Relaxed crystal structures

MgGa (I41/a), relaxed in PBEsol:
{"group": "I4_1/a", "origin": 2, "cell": {"a": 10.509, "c": 5.488}, "sites": [["Mg", "16f", 0.073, 0.1182, 0.392], ["Ga", "16f", 0.1088, 0.0523, 0.8813]]}

Ce6Mg23Si (Fm-3m), relaxed in r2SCAN:
{"group": "Fm-3m", "cell": {"a": 14.574}, "sites": [["Ce", "24e", 0.2962, 0, 0], ["Mg", "4a", 0, 0, 0], ["Mg", "24d", 0, 0.25, 0.25], ["Mg", "32f", 0.122, 0.122, 0.122], ["Mg", "32f", 0.3284, 0.3284, 0.3284], ["Si", "4b", 0.5, 0.5, 0.5]]}
